Relaxed crystal structures

LiLaAuGe2 (I-4m2), relaxed in r2SCAN:
{"group": "I-4m2", "cell": {"a": 4.296, "c": 10.855}, "sites": [["Li", "2a", 0, 0, 0], ["La", "2c", 0, 0.5, 0.25], ["Au", "2b", 0, 0, 0.5], ["Ge", "4f", 0, 0.5, 0.6364]]}

LiSr2Ge2 (C2/m), relaxed in r2SCAN:
{"group": "C2/m", "cell": {"a": 11.37, "b": 4.662, "c": 11.371, "beta": 118.68}, "sites": [["Li", "4i", 0.2295, 0, 0.3657], ["Sr", "4i", 0.3091, 0, 0.8939], ["Sr", "4i", 0.4798, 0, 0.6672], ["Ge", "4i", 0.0112, 0, 0.8917], ["Ge", "4i", 0.1263, 0, 0.5654]]}

LiLaCuGe2 (I-4m2), relaxed in r2SCAN:
{"group": "I-4m2", "cell": {"a": 4.236, "c": 10.41}, "sites": [["Li", "2a", 0, 0, 0], ["La", "2c", 0, 0.5, 0.25], ["Cu", "2b", 0, 0, 0.5], ["Ge", "4f", 0, 0.5, 0.6298]]}

LiSr2Ge2 (P4/mbm), relaxed in r2SCAN:
{"group": "P4/mbm", "cell": {"a": 7.951, "c": 4.511}, "sites": [["Li", "2a", 0, 0, 0], ["Sr", "4h", 0.1803, 0.6803, 0.5], ["Ge", "4g", 0.3898, 0.8898, 0]]}

Li2LaGe2 (I4/mmm), relaxed in r2SCAN:
{"group": "I4/mmm", "cell": {"a": 4.274, "c": 11.266}, "sites": [["La", "2a", 0, 0, 0], ["Li", "4d", 0, 0.5, 0.25], ["Ge", "4e", 0, 0, 0.3911]]}
